Relaxed surfaces of ErIr2Si2 (I4/mmm)

Miller indices refer to the conventional cell with roughly a = 4.1 Å, c = 9.9 Å. A slab's termination, or an adsorbate's site, needn't be the most stable one. Unless it was free, the lattice is the bulk crystal's, which may come from another functional.

A (001) slab (2 Er, 4 Ir and 4 Si atoms), relaxed in RPBE with the first 6 atoms held:
10
Lattice="4.0903 0 0 0 4.0903 0 0 0 24.0552" pbc="T T F"
Er 0 0 6.692
Si 2.045 2.045 7.477
Ir 2.045 0 8.885
Ir 0 2.045 8.885
Si 0 0 10.174
Er 2.045 2.045 11.381
Si 0 0 12.625
Ir 2.045 0 13.847
Ir 0 2.045 13.847
Si 2.045 2.045 15.083

A (001) slab with N added as an adsorbate (4 Er, 8 Ir, 1 N and 8 Si atoms), relaxed in RPBE with the first 12 atoms held:
21
Lattice="4.0903 4.0903 0 -4.0903 4.0903 0 0 0 24.0552" pbc="T T F"
Si -2.045 2.045 6.5
Si 2.045 2.045 6.5
Ir 0 2.045 7.736
Ir -2.045 4.09 7.736
Ir 2.045 4.09 7.736
Ir 0 6.135 7.736
Si 0 0 8.968
Si 0 4.09 8.968
Er -2.045 2.045 10.174
Er 2.045 2.045 10.174
Si 0 0 11.381
Si 0 4.09 11.381
Ir -2.045 4.027 12.579
Ir -0.019 2.035 12.682
Ir 2.045 4.095 12.721
Ir 0.019 6.125 12.682
Si 2.045 2.064 13.933
Si 2.045 6.103 14.14
Er -3.863 4.248 14.991
Er -0.228 4.248 14.991
N -2.045 5.462 15.552

A (001) slab with N added as an adsorbate (4 Er, 8 Ir, 1 N and 8 Si atoms), relaxed in RPBE with the first 12 atoms held:
21
Lattice="4.0903 4.0903 0 -4.0903 4.0903 0 0 0 24.0552" pbc="T T F"
Si -2.045 2.045 6.5
Si 2.045 2.045 6.5
Ir 0 2.045 7.736
Ir -2.045 4.09 7.736
Ir 2.045 4.09 7.736
Ir 0 6.135 7.736
Si 0 0 8.968
Si 0 4.09 8.968
Er -2.045 2.045 10.174
Er 2.045 2.045 10.174
Si 0 0 11.381
Si 0 4.09 11.381
Ir 2.052 4.132 12.627
Ir 0.042 6.142 12.627
Ir -0.017 2.048 12.705
Ir -2.042 4.073 12.705
Si 2.031 2.031 13.934
Si -2.031 2.059 14.148
Er 0.042 4.133 14.927
Er 3.881 3.881 15.031
N 2.367 2.367 15.598

A (001) slab with N added as an adsorbate (4 Er, 8 Ir, 1 N and 8 Si atoms), relaxed in RPBE with the first 12 atoms held:
21
Lattice="4.0903 4.0903 0 -4.0903 4.0903 0 0 0 24.0552" pbc="T T F"
Si -2.045 2.045 6.5
Si 2.045 2.045 6.5
Ir 0 2.045 7.736
Ir -2.045 4.09 7.736
Ir 2.045 4.09 7.736
Ir 0 6.135 7.736
Si 0 0 8.968
Si 0 4.09 8.968
Er -2.045 2.045 10.174
Er 2.045 2.045 10.174
Si 0 0 11.381
Si 0 4.09 11.381
Ir -0.034 2.045 12.662
Ir -2.045 4.056 12.662
Ir 2.045 4.125 12.662
Ir 0.034 6.135 12.662
Si 2.045 2.045 13.923
Si -2.045 2.045 14.157
Er 0 0 14.971
Er 0 4.09 14.971
N 2.045 2.045 15.632

A (001) slab with O added as an adsorbate (4 Er, 8 Ir, 1 O and 8 Si atoms), relaxed in RPBE with the first 12 atoms held:
21
Lattice="4.0903 4.0903 0 -4.0903 4.0903 0 0 0 24.0552" pbc="T T F"
Si -2.045 2.045 6.5
Si 2.045 2.045 6.5
Ir 0 2.045 7.736
Ir -2.045 4.09 7.736
Ir 2.045 4.09 7.736
Ir 0 6.135 7.736
Si 0 0 8.968
Si 0 4.09 8.968
Er -2.045 2.045 10.174
Er 2.045 2.045 10.174
Si 0 0 11.381
Si 0 4.09 11.381
Ir -0.046 2.045 12.614
Ir -2.05 4.072 12.724
Ir 2.04 4.109 12.724
Ir 0.022 6.135 12.775
Si -2.031 6.135 13.92
Si 2.035 6.135 14.193
Er 0.1 0.205 14.909
Er 0.1 3.885 14.909
O 1.444 2.045 15.55

A (001) slab with O added as an adsorbate (4 Er, 8 Ir, 1 O and 8 Si atoms), relaxed in RPBE with the first 12 atoms held:
21
Lattice="4.0903 4.0903 0 -4.0903 4.0903 0 0 0 24.0552" pbc="T T F"
Si -2.045 2.045 6.5
Si 2.045 2.045 6.5
Ir 0 2.045 7.736
Ir -2.045 4.09 7.736
Ir 2.045 4.09 7.736
Ir 0 6.135 7.736
Si 0 0 8.968
Si 0 4.09 8.968
Er -2.045 2.045 10.174
Er 2.045 2.045 10.174
Si 0 0 11.381
Si 0 4.09 11.381
Ir 2.048 4.122 12.663
Ir 0.031 6.138 12.663
Ir -0.021 2.047 12.754
Ir -2.043 4.069 12.754
Si 2.04 2.04 13.923
Si 2.043 6.133 14.193
Er 3.924 3.924 14.927
Er 0.042 4.133 14.871
O 2.36 2.36 15.577

A (001) slab with O added as an adsorbate (4 Er, 8 Ir, 1 O and 8 Si atoms), relaxed in RPBE with the first 12 atoms held:
21
Lattice="4.0903 4.0903 0 -4.0903 4.0903 0 0 0 24.0552" pbc="T T F"
Si -2.045 2.045 6.5
Si 2.045 2.045 6.5
Ir 0 2.045 7.736
Ir -2.045 4.09 7.736
Ir 2.045 4.09 7.736
Ir 0 6.135 7.736
Si 0 0 8.968
Si 0 4.09 8.968
Er -2.045 2.045 10.174
Er 2.045 2.045 10.174
Si 0 0 11.381
Si 0 4.09 11.381
Ir -0.028 2.045 12.71
Ir -2.045 4.062 12.71
Ir 2.045 4.118 12.71
Ir 0.028 6.135 12.71
Si 2.045 2.045 13.921
Si -2.045 2.045 14.199
Er 0 0 14.892
Er 0 4.09 14.892
O 2.045 2.045 15.604
